Relaxed structures from a DFT study of the reaction O-Zr(NMe2)3* + H2O + H2O → O-Zr(NMe2)2(OH)* + HNMe2 + H2O (co-reactant's ligand exchange; following O-H* + Zr(NMe2)4 → O-Zr(NMe2)3* + HNMe2; the grafted Zr is bonded to one O and one OH of the surface) on α-cristobalite SiO2(101) with 4.9 single silanols per nm²

They can include metastable forms and reference structures, such as a clean host or a free molecule. Learned potentials proposed many of the starting structures, and made any amorphous part.

A slab (C6H37N3O66Si32Zr), relaxed in r2SCAN+rVV10 with the first 40 atoms held:
145
Lattice="12.8567 0 0 -2.0524 12.6918 0 0 0 27.5" pbc="T T F"
H 7.08 2.814 6
H 3.353 5.987 6
H -0.375 9.16 6
H 8.755 12.333 6
H 1.73 0.184 6.474
H 10.859 3.357 6.474
H 7.132 6.53 6.474
H 3.405 9.703 6.474
O 5.86 1.102 7.332
O 2.133 4.275 7.332
O 11.262 7.448 7.332
O 7.535 10.621 7.332
Si 6.589 2.542 7.355
Si 2.862 5.715 7.355
Si -0.866 8.888 7.355
Si 8.264 12.061 7.355
Si 2.254 0.295 7.843
O 9.267 0.518 7.773
Si 11.383 3.467 7.843
O 5.539 3.691 7.773
Si 7.656 6.64 7.843
O 1.812 6.864 7.773
Si 3.929 9.813 7.843
O 10.941 10.037 7.773
O 0 2.816 7.898
O 9.129 5.989 7.898
O 5.402 9.162 7.898
O 1.675 12.335 7.898
Si 5.232 0.017 8.345
O 2.383 1.84 8.29
Si 1.505 3.19 8.345
O 11.512 5.013 8.29
Si 10.634 6.363 8.345
O 7.785 8.186 8.29
Si 6.907 9.536 8.345
O 4.058 11.358 8.29
O 7.806 2.577 8.414
O 4.078 5.75 8.414
O 0.351 8.923 8.414
O 9.481 12.096 8.414
Si 1.647 8.066 8.845
Si 10.784 11.24 8.849
Si 9.105 1.718 8.859
O 10.406 2.676 8.863
Si 5.378 4.891 8.851
O 6.679 5.85 8.864
O 2.956 9.014 8.866
O -0.775 12.197 8.863
O 5.243 0.689 9.807
O 1.539 3.827 9.824
O 10.644 6.999 9.831
O 6.915 10.149 9.84
O 5.195 4.308 10.345
O 1.403 7.49 10.331
O 10.616 10.657 10.347
O 8.936 1.145 10.363
O 0.074 2.153 11.223
O 1.818 11.664 11.209
Si 4.601 0.42 11.259
Si 0.873 3.561 11.263
O 9.228 5.315 11.26
Si 10.007 6.734 11.285
Si 6.295 9.934 11.313
O 5.536 8.508 11.371
O 3.559 1.596 11.63
O -0.149 4.767 11.597
O 8.988 7.93 11.67
O 5.27 11.123 11.662
Si 1.944 7.666 11.842
Si 9.409 1.33 11.904
Si 5.672 4.502 11.88
Si -1.717 10.871 11.865
O 3.409 7.004 11.97
O 7.146 3.888 12.121
O -0.247 10.256 12.099
O 10.89 0.73 12.152
O -1.621 12.435 12.246
O 5.793 0.468 12.344
O 9.522 2.896 12.296
O 5.795 6.063 12.273
O 2.097 9.219 12.262
Si 12.44 1.11 12.37
O 2.015 3.566 12.403
Si 8.685 4.272 12.384
O 11.181 6.755 12.399
Si 4.915 7.41 12.387
O 7.5 9.976 12.401
Si 1.307 10.637 12.362
Si -0.355 5.888 12.745
Si 3.348 2.722 12.786
O 4.624 3.723 12.826
O 0.919 6.883 12.826
Si 8.821 9.111 12.763
O 10.097 10.092 12.827
Si 5.011 12.256 12.803
O 8.371 0.537 12.857
O -0.166 1.787 13.835
O 1.603 11.31 13.79
O 8.871 4.965 13.853
O 4.869 7.943 13.912
H 0.748 1.748 14.155
O 3.042 2.074 14.227
H 9.775 4.965 14.193
O -0.67 5.172 14.176
O 4.656 11.602 14.222
H -0.333 4.276 14.293
H 8.56 7.535 14.338
H 5.516 8.537 14.344
O 8.581 8.494 14.257
H 6.629 1.529 14.429
H 3.784 1.606 14.728
H 3.344 8.812 14.769
H 0.912 9.102 14.779
H 5.842 10.557 14.779
H 5.885 2.907 15.228
H 7.142 9.705 15.161
C 6.188 1.86 15.363
H 1.483 7.558 15.441
O 6.207 9.847 15.37
Zr 2.793 11.61 15.368
H -0.153 11.754 15.465
C 1.486 8.643 15.581
N 2.87 9.165 15.603
N 5.051 1.033 15.766
H 6.981 1.863 16.131
H 1.007 8.886 16.528
C -0.017 11.617 16.539
H 5.241 10.818 16.629
H 3.416 7.463 16.75
C 3.565 8.548 16.749
H 4.632 8.744 16.695
H 4.282 2.712 16.802
H -0.604 10.738 16.845
N 1.39 11.464 16.878
C 4.481 1.645 16.969
O 4.509 11.374 16.977
H -0.456 12.489 17.049
H 4.879 12.263 17.051
H 3.549 1.16 17.247
H 3.165 8.959 17.675
H 5.17 1.58 17.826
C 1.548 11.28 18.302
H 2.601 11.185 18.57
H 1.022 10.378 18.653
H 1.128 12.126 18.868

A slab (C6H37N3O66Si32Zr), relaxed in r2SCAN+rVV10 with the first 40 atoms held:
145
Lattice="12.8567 0 0 -2.0524 12.6918 0 0 0 27.5" pbc="T T F"
H 7.08 2.814 6
H 3.353 5.987 6
H -0.375 9.16 6
H 8.755 12.333 6
H 1.73 0.184 6.474
H 10.859 3.357 6.474
H 7.132 6.53 6.474
H 3.405 9.703 6.474
O 5.86 1.102 7.332
O 2.133 4.275 7.332
O 11.262 7.448 7.332
O 7.535 10.621 7.332
Si 6.589 2.542 7.355
Si 2.862 5.715 7.355
Si -0.866 8.888 7.355
Si 8.264 12.061 7.355
Si 2.254 0.295 7.843
O 9.267 0.518 7.773
Si 11.383 3.467 7.843
O 5.539 3.691 7.773
Si 7.656 6.64 7.843
O 1.812 6.864 7.773
Si 3.929 9.813 7.843
O 10.941 10.037 7.773
O 0 2.816 7.898
O 9.129 5.989 7.898
O 5.402 9.162 7.898
O 1.675 12.335 7.898
Si 5.232 0.017 8.345
O 2.383 1.84 8.29
Si 1.505 3.19 8.345
O 11.512 5.013 8.29
Si 10.634 6.363 8.345
O 7.785 8.186 8.29
Si 6.907 9.536 8.345
O 4.058 11.358 8.29
O 7.806 2.577 8.414
O 4.078 5.75 8.414
O 0.351 8.923 8.414
O 9.481 12.096 8.414
Si 1.647 8.066 8.845
Si 10.784 11.239 8.849
Si 9.105 1.718 8.858
O 10.406 2.676 8.863
Si 5.378 4.891 8.851
O 6.679 5.85 8.864
O 2.956 9.014 8.867
O -0.775 12.197 8.863
O 5.24 0.69 9.806
O 1.541 3.828 9.824
O 10.645 6.998 9.831
O 6.916 10.149 9.84
O 5.195 4.308 10.346
O 1.403 7.492 10.332
O 10.617 10.657 10.347
O 8.936 1.145 10.362
O 0.079 2.15 11.221
O 1.821 11.658 11.207
Si 4.602 0.415 11.26
Si 0.876 3.559 11.262
O 9.231 5.312 11.26
Si 10.01 6.732 11.286
Si 6.299 9.929 11.313
O 5.542 8.502 11.37
O 3.56 1.587 11.64
O -0.148 4.764 11.598
O 8.991 7.927 11.672
O 5.273 11.116 11.666
Si 1.946 7.664 11.843
Si 9.412 1.328 11.904
Si 5.673 4.5 11.88
Si -1.714 10.87 11.865
O 3.411 7.003 11.966
O 10.893 0.729 12.149
O 7.148 3.886 12.117
O -0.245 10.254 12.098
O -1.618 12.434 12.248
O 5.798 0.46 12.34
O 9.524 2.894 12.298
O 5.795 6.059 12.278
O 2.098 9.216 12.268
Si 12.443 1.109 12.368
O 2.018 3.564 12.402
Si 8.687 4.27 12.384
O 11.185 6.752 12.399
Si 4.917 7.408 12.386
O 7.504 9.972 12.401
Si 1.309 10.636 12.364
Si -0.352 5.885 12.746
Si 3.349 2.72 12.791
O 4.627 3.717 12.826
O 0.923 6.878 12.827
Si 8.825 9.108 12.764
O 10.101 10.09 12.828
Si 5.016 12.252 12.804
O 8.376 0.534 12.856
O -0.166 1.789 13.833
O 1.604 11.314 13.789
O 8.869 4.963 13.853
O 4.867 7.944 13.91
H 0.748 1.753 14.153
O 3.038 2.08 14.235
H 9.773 4.964 14.195
O -0.668 5.168 14.176
O 4.663 11.601 14.224
H 6.528 1.599 14.319
H -0.336 4.27 14.291
H 8.557 7.534 14.339
H 5.514 8.536 14.344
O 8.587 8.493 14.259
H 3.779 1.615 14.742
H 3.33 8.816 14.754
H 0.9 9.116 14.784
H 5.855 10.55 14.775
H 7.15 9.689 15.152
C 6.176 1.878 15.306
H 5.877 2.933 15.254
O 6.217 9.839 15.365
Zr 2.801 11.618 15.365
H 1.467 7.572 15.451
H -0.096 11.841 15.504
C 1.477 8.658 15.583
N 2.865 9.17 15.593
N 5.062 1.042 15.757
H 7.032 1.828 16
H 1.008 8.91 16.533
H 5.25 10.818 16.624
C 0.038 11.671 16.575
H 3.416 7.465 16.732
C 3.567 8.549 16.732
H 4.634 8.744 16.672
H 4.312 2.706 16.83
H -0.576 10.802 16.856
N 1.439 11.468 16.91
C 4.544 1.644 16.987
O 4.519 11.371 16.973
H 4.889 12.259 17.054
H -0.376 12.543 17.106
H 3.641 1.138 17.317
H 3.174 8.959 17.662
H 5.281 1.599 17.806
C 1.593 11.251 18.328
H 2.643 11.127 18.593
H 1.045 10.355 18.662
H 1.193 12.095 18.911

A slab (C6H37N3O66Si32Zr), relaxed in r2SCAN+rVV10 with the first 40 atoms held:
145
Lattice="12.8567 0 0 -2.0524 12.6918 0 0 0 27.5" pbc="T T F"
H 7.08 2.814 6
H 3.353 5.987 6
H -0.375 9.16 6
H 8.755 12.333 6
H 1.73 0.184 6.474
H 10.859 3.357 6.474
H 7.132 6.53 6.474
H 3.405 9.703 6.474
O 5.86 1.102 7.332
O 2.133 4.275 7.332
O 11.262 7.448 7.332
O 7.535 10.621 7.332
Si 6.589 2.542 7.355
Si 2.862 5.715 7.355
Si -0.866 8.888 7.355
Si 8.264 12.061 7.355
Si 2.254 0.295 7.843
O 9.267 0.518 7.773
Si 11.383 3.467 7.843
O 5.539 3.691 7.773
Si 7.656 6.64 7.843
O 1.812 6.864 7.773
Si 3.929 9.813 7.843
O 10.941 10.037 7.773
O 0 2.816 7.898
O 9.129 5.989 7.898
O 5.402 9.162 7.898
O 1.675 12.335 7.898
Si 5.232 0.017 8.345
O 2.383 1.84 8.29
Si 1.505 3.19 8.345
O 11.512 5.013 8.29
Si 10.634 6.363 8.345
O 7.785 8.186 8.29
Si 6.907 9.536 8.345
O 4.058 11.358 8.29
O 7.806 2.577 8.414
O 4.078 5.75 8.414
O 0.351 8.923 8.414
O 9.481 12.096 8.414
Si 1.652 8.063 8.848
Si 10.784 11.238 8.849
Si 9.111 1.721 8.852
O 10.403 2.685 8.862
Si 5.375 4.887 8.857
O 6.676 5.849 8.862
O 2.953 9.022 8.863
O -0.776 12.196 8.862
O 5.222 0.694 9.807
O 1.507 3.874 9.796
O 10.615 7.007 9.833
O 6.909 10.185 9.824
O 5.194 4.285 10.344
O 1.473 7.462 10.336
O 10.612 10.644 10.345
O 8.994 1.13 10.359
Si 4.505 0.543 11.247
Si 0.839 3.695 11.246
O 1.669 11.816 11.248
O 0.02 2.293 11.265
O 9.097 5.438 11.295
Si 9.943 6.816 11.282
O 5.429 8.59 11.292
Si 6.218 9.998 11.262
O -0.182 4.925 11.526
O 3.536 1.777 11.566
O 8.961 8.059 11.635
O 5.218 11.226 11.575
Si 9.437 1.414 11.894
Si 5.606 4.528 11.893
Si 1.919 7.757 11.865
Si -1.761 10.942 11.865
O 2.048 9.337 12.126
O -1.66 12.519 12.141
O 9.488 2.994 12.198
O 7.082 3.931 12.204
O 5.758 6.118 12.162
O 3.376 7.144 12.193
O -0.315 10.321 12.191
O 5.72 0.545 12.337
O 10.896 0.858 12.298
Si 12.478 1.218 12.417
O 1.993 3.77 12.353
Si 8.624 4.342 12.398
O 11.093 6.828 12.423
Si 4.936 7.483 12.379
O 7.393 10.059 12.383
Si 1.249 10.724 12.376
Si -0.403 5.994 12.719
Si 8.736 9.229 12.722
Si 4.982 12.386 12.673
O 8.346 0.635 12.824
Si 3.24 2.809 12.828
O 0.834 7.032 12.829
O 10.002 10.216 12.834
O 4.552 3.811 12.871
O 1.646 11.296 13.814
O 0.021 1.805 13.873
O 8.884 4.943 13.892
O 5.232 8.059 13.876
H 0.997 1.867 14.055
O -0.709 5.232 14.128
H 6.16 8.01 14.136
O 4.657 11.72 14.145
O 2.851 2.077 14.159
H 9.812 4.955 14.163
O 8.361 8.608 14.207
H 6.091 1.743 14.298
H -0.224 4.416 14.302
H 8.911 7.891 14.537
H 5.408 11.228 14.549
H 2.981 7.879 15.02
H 1.668 9.06 14.959
H 3.928 1.415 15.134
H 7.237 9.978 15.236
H 7.477 11.483 15.19
C 5.85 1.962 15.333
H 2.045 0.062 15.364
H 5.592 3.024 15.398
O 6.834 10.827 15.485
Zr 2.624 11.44 15.549
C 2.421 8.61 15.614
N 4.724 1.131 15.794
H 6.748 1.814 15.947
H -1.037 11.425 15.917
N 3.307 9.62 16.188
C -0.242 12.121 16.223
H 1.875 8.073 16.403
H 4.928 8.316 16.508
N 0.929 11.398 16.69
H 5.271 11.451 16.743
H 6.809 0.207 16.788
H 1.392 0.077 17.009
O 4.489 11.987 16.95
C 4.313 1.6 17.132
H 4.107 2.675 17.109
C 4.262 8.991 17.064
H 3.423 1.068 17.453
H 4.872 9.718 17.601
H -0.195 9.906 17.673
H 3.754 8.38 17.826
H 5.106 1.414 17.862
C 0.632 10.608 17.862
H 1.507 10.032 18.166
H 0.326 11.24 18.709

A slab (C6H37N3O66Si32Zr), relaxed in r2SCAN+rVV10 with the first 40 atoms held:
145
Lattice="12.8567 0 0 -2.0524 12.6918 0 0 0 27.5" pbc="T T F"
H 7.08 2.814 6
H 3.353 5.987 6
H -0.375 9.16 6
H 8.755 12.333 6
H 1.73 0.184 6.474
H 10.859 3.357 6.474
H 7.132 6.53 6.474
H 3.405 9.703 6.474
O 5.86 1.102 7.332
O 2.133 4.275 7.332
O 11.262 7.448 7.332
O 7.535 10.621 7.332
Si 6.589 2.542 7.355
Si 2.862 5.715 7.355
Si -0.866 8.888 7.355
Si 8.264 12.061 7.355
Si 2.254 0.294 7.843
O 9.266 0.518 7.774
Si 11.383 3.467 7.843
O 5.539 3.691 7.774
Si 7.656 6.64 7.843
O 1.812 6.864 7.774
Si 3.929 9.813 7.843
O 10.942 10.037 7.774
O 0 2.816 7.898
O 9.129 5.989 7.898
O 5.402 9.162 7.898
O 1.675 12.335 7.898
Si 5.232 0.017 8.345
O 2.383 1.84 8.29
Si 1.505 3.19 8.345
O 11.512 5.013 8.29
Si 10.634 6.363 8.345
O 7.785 8.186 8.29
Si 6.907 9.536 8.345
O 4.058 11.358 8.29
O 7.806 2.577 8.414
O 4.078 5.75 8.414
O 0.351 8.923 8.414
O 9.48 12.096 8.414
Si 1.653 8.062 8.848
Si 10.781 11.239 8.846
Si 9.104 1.718 8.851
O 10.406 2.674 8.866
Si 5.378 4.892 8.85
O 6.681 5.847 8.865
O 2.951 9.024 8.863
O -0.776 12.196 8.864
O 5.253 0.695 9.81
O 1.489 3.821 9.836
O 10.639 7.002 9.824
O 6.938 10.191 9.822
O 8.912 1.117 10.34
O 5.185 4.312 10.344
O 1.498 7.446 10.333
O 10.599 10.641 10.336
O 1.733 11.713 11.145
Si 4.575 0.432 11.246
O 5.566 8.469 11.225
O 0.092 2.191 11.341
Si 0.885 3.604 11.318
O 9.31 5.334 11.35
Si 10.039 6.777 11.302
Si 6.313 9.901 11.274
O 3.585 1.629 11.656
O -0.112 4.813 11.714
O 9 7.964 11.652
O 5.25 11.06 11.661
Si 2.013 7.703 11.848
Si 9.43 1.306 11.863
Si 5.721 4.496 11.861
Si -1.741 10.861 11.852
O 7.194 3.864 12.033
O 10.89 0.659 12.074
O 3.484 7.092 12.116
O 2.137 9.284 12.131
O -0.275 10.214 12.095
O 9.562 2.864 12.245
O -1.611 12.424 12.213
O 5.86 6.056 12.252
Si 1.284 10.645 12.285
O 5.765 0.409 12.351
Si 12.419 1.081 12.398
O 2.083 3.623 12.4
Si 8.722 4.236 12.392
O 11.25 6.885 12.365
Si 5.036 7.436 12.361
O 7.474 9.951 12.397
Si 5.027 12.253 12.718
O 8.368 0.524 12.82
Si 3.392 2.766 12.808
O 4.698 3.727 12.843
Si -0.317 5.996 12.801
O 0.976 6.972 12.842
Si 8.8 9.106 12.789
O 10.093 10.085 12.84
O 1.573 11.295 13.71
O 5.279 8.12 13.826
O 12.515 1.624 13.919
O 8.806 4.799 13.912
H -0.547 9.416 14.118
H 0.501 1.977 14.225
H 6.188 8.063 14.155
O 8.476 8.472 14.241
O 4.643 11.615 14.201
O 3.067 2.14 14.253
H 9.691 4.906 14.276
O -0.631 5.355 14.254
H 5.019 10.751 14.416
H 6.448 1.463 14.576
H 9.185 7.985 14.707
H 3.747 1.656 14.801
H 11.784 5.972 14.866
O -0.399 9.127 15.028
H -0.351 12.543 14.99
H 5.733 2.826 15.42
C 6.045 1.779 15.535
H 11.309 8.05 15.468
H 0.003 9.901 15.492
Zr 2.45 11.619 15.471
O 10.652 7.305 15.569
H 2.139 8.731 15.569
H 3.768 8.122 15.877
N 4.919 0.946 15.953
H -1.442 11.629 16.04
C -0.506 12.206 16.017
H 6.86 1.757 16.271
C 2.978 8.77 16.274
H 10.473 7.24 16.511
N 3.444 10.135 16.453
N 0.628 11.405 16.473
H 1.396 0.404 16.645
H 3.967 2.517 17.015
H 5.436 9.636 16.958
C 4.353 1.502 17.183
H 2.624 8.341 17.224
C 4.588 10.232 17.33
H 4.922 11.27 17.416
H 3.53 0.887 17.548
C 0.406 10.897 17.813
H -0.505 10.28 17.863
H 5.11 1.567 17.977
H 1.253 10.289 18.133
H 4.357 9.868 18.342
H 0.274 11.711 18.542

A slab (C6H33N3O64Si32Zr), relaxed in r2SCAN+rVV10 with the first 40 atoms held:
139
Lattice="12.8567 0 0 -2.0524 12.6918 0 0 0 27.5" pbc="T T F"
H 7.08 2.814 6
H 3.353 5.987 6
H -0.375 9.16 6
H 8.755 12.333 6
H 1.73 0.184 6.474
H 10.859 3.357 6.474
H 7.132 6.53 6.474
H 3.405 9.703 6.474
O 5.86 1.102 7.332
O 2.133 4.275 7.332
O 11.262 7.448 7.332
O 7.535 10.621 7.332
Si 6.589 2.542 7.355
Si 2.862 5.715 7.355
Si -0.866 8.888 7.355
Si 8.264 12.061 7.355
Si 2.254 0.294 7.843
O 9.266 0.518 7.774
Si 11.383 3.467 7.843
O 5.539 3.691 7.774
Si 7.656 6.64 7.843
O 1.812 6.864 7.774
Si 3.929 9.813 7.843
O 10.942 10.037 7.774
O 0 2.816 7.898
O 9.129 5.989 7.898
O 5.402 9.162 7.898
O 1.675 12.335 7.898
Si 5.232 0.017 8.345
O 2.383 1.84 8.29
Si 1.505 3.19 8.345
O 11.512 5.013 8.29
Si 10.634 6.363 8.345
O 7.785 8.186 8.29
Si 6.907 9.536 8.345
O 4.058 11.358 8.29
O 7.806 2.577 8.414
O 4.078 5.75 8.414
O 0.351 8.923 8.414
O 9.48 12.096 8.414
Si 9.108 1.72 8.852
O 10.407 2.678 8.864
Si 5.378 4.892 8.853
O 6.679 5.85 8.863
Si 1.651 8.062 8.85
O 2.952 9.021 8.863
Si 10.78 11.238 8.854
O -0.776 12.194 8.863
O 5.227 0.681 9.816
O 1.521 3.835 9.82
O 10.658 7.004 9.824
O 6.909 10.185 9.826
O 1.469 7.451 10.334
O 10.58 10.661 10.349
O 8.942 1.143 10.356
O 5.2 4.315 10.351
O 9.183 5.359 11.243
O 1.716 11.726 11.223
Si 4.541 0.453 11.259
O 0.072 2.18 11.254
Si 0.854 3.601 11.265
Si 9.981 6.769 11.263
O 5.466 8.527 11.252
Si 6.257 9.937 11.276
O 3.552 1.668 11.632
O -0.171 4.811 11.585
O 8.97 7.984 11.59
O 5.236 11.134 11.656
Si 9.417 1.373 11.889
Si 5.664 4.536 11.887
Si 1.938 7.699 11.865
Si 11.082 10.866 11.879
O 3.406 7.086 12.147
O -0.31 10.242 12.101
O 10.88 0.767 12.181
O 7.134 3.921 12.155
O 5.797 6.107 12.242
O 2.065 9.27 12.174
O 9.518 2.94 12.254
O -1.66 12.433 12.25
O 5.742 0.474 12.355
Si 12.44 1.129 12.395
O 2.005 3.642 12.393
Si 8.678 4.312 12.379
O 11.134 6.785 12.398
Si 4.951 7.472 12.379
O 7.427 9.965 12.394
Si 1.239 10.651 12.356
Si -0.389 5.931 12.736
Si 8.751 9.101 12.742
Si 5.005 12.32 12.723
O 8.344 0.595 12.828
Si 3.324 2.786 12.802
O 4.608 3.78 12.843
O 0.877 6.934 12.823
O 10.024 10.092 12.837
O 8.915 4.987 13.847
O 5.183 8.139 13.85
O 1.554 11.271 13.787
O -0.154 1.788 13.861
H 0.77 1.797 14.159
O 2.987 2.133 14.226
H 9.826 4.952 14.169
O -0.728 5.211 14.16
H 6.1 8.129 14.158
O 8.398 8.374 14.159
O 4.627 11.704 14.209
H -0.294 4.372 14.346
H 8.773 7.499 14.31
H 6.292 1.635 14.428
H 5.022 10.867 14.48
H 3.714 1.716 14.848
H -0.325 12.5 15.083
C 5.996 1.897 15.441
H 5.798 2.977 15.441
Zr 2.442 11.742 15.519
N 4.802 1.161 15.86
H 2.629 8.627 16.018
H -1.261 11.34 16.032
H 6.851 1.72 16.109
C -0.484 12.116 16.093
H 4.323 8.448 16.48
N 3.551 10.415 16.603
N 0.751 11.587 16.645
H 1.167 0.245 16.706
C 3.393 8.982 16.714
H 4.138 2.802 17.02
C 4.329 1.725 17.127
H 5.559 10.552 17.282
H 3.406 1.239 17.441
H 4.622 12.047 17.385
C 4.557 10.957 17.491
H 3.086 8.691 17.73
H 5.071 1.607 17.93
H -0.206 10.241 17.96
C 0.55 11.04 17.967
H 1.483 10.627 18.353
H 4.331 10.743 18.546
H 0.198 11.808 18.672

A slab (C4H28N2O65Si32Zr), relaxed in r2SCAN+rVV10 with the first 40 atoms held:
132
Lattice="12.8567 0 0 -2.0524 12.6918 0 0 0 27.5" pbc="T T F"
H 7.08 2.814 6
H 3.353 5.987 6
H -0.375 9.16 6
H 8.755 12.333 6
H 1.73 0.184 6.474
H 10.859 3.357 6.474
H 7.132 6.53 6.474
H 3.405 9.703 6.474
O 5.86 1.102 7.332
O 2.133 4.275 7.332
O 11.262 7.448 7.332
O 7.535 10.621 7.332
Si 6.589 2.542 7.355
Si 2.862 5.715 7.355
Si -0.866 8.888 7.355
Si 8.264 12.061 7.355
Si 2.254 0.295 7.843
O 9.267 0.518 7.773
Si 11.383 3.467 7.843
O 5.539 3.691 7.773
Si 7.656 6.64 7.843
O 1.812 6.864 7.773
Si 3.929 9.813 7.843
O 10.941 10.037 7.773
O 0 2.816 7.898
O 9.129 5.989 7.898
O 5.402 9.162 7.898
O 1.675 12.335 7.898
Si 5.232 0.017 8.345
O 2.383 1.84 8.29
Si 1.505 3.19 8.345
O 11.512 5.013 8.29
Si 10.634 6.363 8.345
O 7.785 8.186 8.29
Si 6.907 9.536 8.345
O 4.058 11.358 8.29
O 7.806 2.577 8.414
O 4.078 5.75 8.414
O 0.351 8.923 8.414
O 9.481 12.096 8.414
Si 9.107 1.719 8.853
O 10.407 2.677 8.864
Si 5.379 4.893 8.851
O 6.68 5.85 8.862
Si 1.65 8.062 8.851
O 2.951 9.021 8.863
Si 10.779 11.237 8.853
O -0.775 12.192 8.864
O 5.219 0.661 9.826
O 1.522 3.835 9.821
O 10.661 7.013 9.819
O 6.92 10.191 9.821
O 1.472 7.447 10.333
O 10.569 10.661 10.346
O 8.939 1.145 10.357
O 5.206 4.317 10.351
O 9.204 5.357 11.235
O 5.455 8.543 11.232
Si 4.558 0.457 11.285
O 0.092 2.172 11.26
Si 0.86 3.599 11.267
Si 9.99 6.774 11.26
Si 6.258 9.947 11.266
O 1.723 11.736 11.301
O 3.575 1.683 11.646
O -0.171 4.803 11.592
O 8.969 7.98 11.592
O 5.246 11.155 11.63
Si 9.425 1.372 11.888
Si 5.684 4.553 11.881
Si 1.945 7.692 11.864
Si 11.077 10.856 11.874
O 7.151 3.934 12.148
O 3.416 7.082 12.139
O -0.318 10.217 12.072
O 10.889 0.761 12.163
O 5.817 6.126 12.223
O 2.069 9.262 12.175
O 9.531 2.939 12.253
O -1.652 12.421 12.251
O 5.769 0.496 12.369
Si 12.447 1.117 12.393
O 2.016 3.653 12.392
Si 8.698 4.316 12.375
O 11.147 6.795 12.39
Si 4.958 7.484 12.361
O 7.421 9.963 12.39
Si 1.22 10.627 12.387
Si -0.386 5.931 12.737
Si 8.744 9.099 12.742
Si 5.022 12.321 12.723
O 8.36 0.597 12.84
Si 3.345 2.816 12.795
O 4.629 3.806 12.845
O 0.889 6.922 12.824
O 10.019 10.088 12.836
O 8.935 4.995 13.839
O 5.197 8.159 13.829
O -0.165 1.777 13.862
O 1.467 11.177 13.859
H 6.112 8.136 14.143
H 0.75 1.775 14.182
O 3.009 2.186 14.237
H 9.846 4.961 14.165
O -0.74 5.222 14.161
O 8.381 8.375 14.158
O 4.669 11.648 14.188
H 8.772 7.511 14.328
H -0.301 4.39 14.366
H 4.987 10.75 14.355
H 3.74 1.764 14.766
H 5.774 1.298 15.228
H 1.972 0.139 15.427
O 4.944 0.911 15.516
Zr 2.465 11.618 15.538
H 3.441 8.098 15.759
H 1.895 8.949 15.884
C 2.887 8.843 16.342
H 5.532 9.311 16.42
N 3.58 10.122 16.368
H -1.149 11.798 16.379
C -0.239 12.414 16.427
N 0.91 11.634 16.846
H 5.397 11.009 16.923
C 4.897 10.037 16.951
H 1.618 0.562 17.11
H 2.731 8.447 17.355
H 4.855 9.714 18
H -0.152 10.335 18.131
C 0.713 11.015 18.135
H 1.596 10.444 18.422
H 0.528 11.768 18.914

A slab (C4H28N2O65Si32Zr), relaxed in r2SCAN+rVV10 with the first 40 atoms held:
132
Lattice="12.8567 0 0 -2.0524 12.6918 0 0 0 27.5" pbc="T T F"
H 7.08 2.814 6
H 3.353 5.987 6
H -0.375 9.16 6
H 8.755 12.333 6
H 1.73 0.184 6.474
H 10.859 3.357 6.474
H 7.132 6.53 6.474
H 3.405 9.703 6.474
O 5.86 1.102 7.332
O 2.133 4.275 7.332
O 11.262 7.448 7.332
O 7.535 10.621 7.332
Si 6.589 2.542 7.355
Si 2.862 5.715 7.355
Si -0.866 8.888 7.355
Si 8.264 12.061 7.355
Si 2.254 0.295 7.843
O 9.267 0.518 7.773
Si 11.383 3.467 7.843
O 5.539 3.691 7.773
Si 7.656 6.64 7.843
O 1.812 6.864 7.773
Si 3.929 9.813 7.843
O 10.941 10.037 7.773
O 0 2.816 7.898
O 9.129 5.989 7.898
O 5.402 9.162 7.898
O 1.675 12.335 7.898
Si 5.232 0.017 8.345
O 2.383 1.84 8.29
Si 1.505 3.19 8.345
O 11.512 5.013 8.29
Si 10.634 6.363 8.345
O 7.785 8.186 8.29
Si 6.907 9.536 8.345
O 4.058 11.358 8.29
O 7.806 2.577 8.414
O 4.078 5.75 8.414
O 0.351 8.923 8.414
O 9.481 12.096 8.414
Si 9.108 1.721 8.851
O 10.407 2.679 8.864
Si 5.378 4.891 8.854
O 6.679 5.849 8.863
Si 1.651 8.063 8.851
O 2.952 9.021 8.864
Si 10.78 11.237 8.853
O -0.776 12.193 8.864
O 5.229 0.688 9.811
O 1.524 3.838 9.819
O 10.657 7.007 9.823
O 6.904 10.172 9.832
O 1.467 7.46 10.338
O 10.578 10.66 10.348
O 8.949 1.145 10.356
O 5.196 4.31 10.35
O 9.173 5.367 11.236
O 1.73 11.716 11.204
Si 4.543 0.451 11.251
O 0.079 2.18 11.251
Si 0.858 3.602 11.264
Si 9.977 6.773 11.26
O 5.465 8.533 11.297
Si 6.258 9.942 11.288
O 3.541 1.655 11.626
O -0.169 4.81 11.584
O 8.969 7.99 11.591
O 5.248 11.153 11.65
Si 9.427 1.383 11.887
Si 5.66 4.524 11.888
Si 1.933 7.699 11.871
Si 11.083 10.866 11.876
O 7.134 3.916 12.149
O -0.306 10.245 12.092
O 10.888 0.776 12.188
O 9.526 2.952 12.246
O 5.786 6.095 12.244
O 3.398 7.08 12.15
O 2.064 9.269 12.194
O -1.657 12.432 12.246
O 5.743 0.483 12.346
Si 1.242 10.655 12.344
Si 12.45 1.131 12.395
O 2.01 3.642 12.391
Si 8.676 4.317 12.373
O 11.129 6.781 12.397
Si 4.942 7.46 12.402
O 7.435 9.979 12.4
Si -0.394 5.928 12.736
Si 8.753 9.106 12.746
Si 5.012 12.341 12.713
O 8.354 0.61 12.829
Si 3.32 2.771 12.797
O 4.612 3.755 12.844
O 0.869 6.935 12.825
O 10.031 10.091 12.84
O 8.909 4.994 13.84
O 1.549 11.308 13.767
O -0.13 1.788 13.86
O 5.154 8.086 13.893
H 0.799 1.799 14.144
O 2.959 2.11 14.214
H 9.819 4.956 14.166
O -0.734 5.204 14.157
H 6.074 8.12 14.19
O 8.398 8.378 14.161
O 4.615 11.742 14.196
H -0.309 4.359 14.338
H 8.763 7.498 14.307
H 6.273 1.559 14.592
H 5.175 11.105 14.654
H 3.641 1.615 14.812
H -0.346 12.201 15.299
H 5.587 2.888 15.513
Zr 2.488 11.598 15.502
C 5.865 1.827 15.564
N 4.692 1.012 15.899
H -1.101 10.819 16.105
C -0.416 11.666 16.25
H 6.661 1.73 16.313
H 4.006 9.44 16.34
O 3.759 10.365 16.364
N 0.894 11.217 16.693
H 3.819 2.612 16.976
H -0.876 12.344 16.983
C 4.089 1.557 17.121
H 3.189 1.005 17.386
H 0.155 9.664 17.916
H 4.784 1.511 17.97
C 0.828 10.532 17.966
H 1.818 10.186 18.261
H 0.445 11.194 18.755
